Relaxed crystal structures

Sc2Zr3N4 (C2/m), relaxed in r2SCAN:
{"group": "C2/m", "cell": {"a": 10.709, "b": 3.237, "c": 7.9, "beta": 119.87}, "sites": [["Zr", "2c", 0, 0, 0.5], ["Zr", "4i", 0.6062, 0, 0.8936], ["Sc", "4i", 0.2059, 0, 0.309], ["N", "4i", 0.2028, 0, 0.7979], ["N", "4i", 0.3998, 0, 0.5995]]}

Sc2Zr3N4 (P-3m1), relaxed in PBEsol:
{"group": "P-3m1", "cell": {"a": 3.204, "c": 12.983}, "sites": [["Sc", "2d", "1/3", "2/3", 0.2013], ["Zr", "1a", 0, 0, 0], ["Zr", "2d", "1/3", "2/3", 0.6036], ["N", "2c", 0, 0, 0.299], ["N", "2d", "1/3", "2/3", 0.902]]}

Mg2Zr2Ag (I4/mmm), relaxed in r2SCAN:
{"group": "I4/mmm", "cell": {"a": 3.136, "c": 21.47}, "sites": [["Mg", "4e", 0, 0, 0.4161], ["Zr", "4e", 0, 0, 0.1982], ["Ag", "2a", 0, 0, 0]]}

Zr2CdIn (Cmmm), relaxed in r2SCAN:
{"group": "Cmmm", "cell": {"a": 6.284, "b": 8.736, "c": 3.154}, "sites": [["Zr", "4e", 0.25, 0.25, 0], ["Cd", "2c", 0.5, 0, 0.5], ["In", "2d", 0, 0, 0.5]]}

Zr2CdIn (P4/mmm), relaxed in r2SCAN:
{"group": "P4/mmm", "cell": {"a": 4.459, "c": 4.357}, "sites": [["Zr", "2e", 0, 0.5, 0.5], ["Cd", "1a", 0, 0, 0], ["In", "1c", 0.5, 0.5, 0]]}
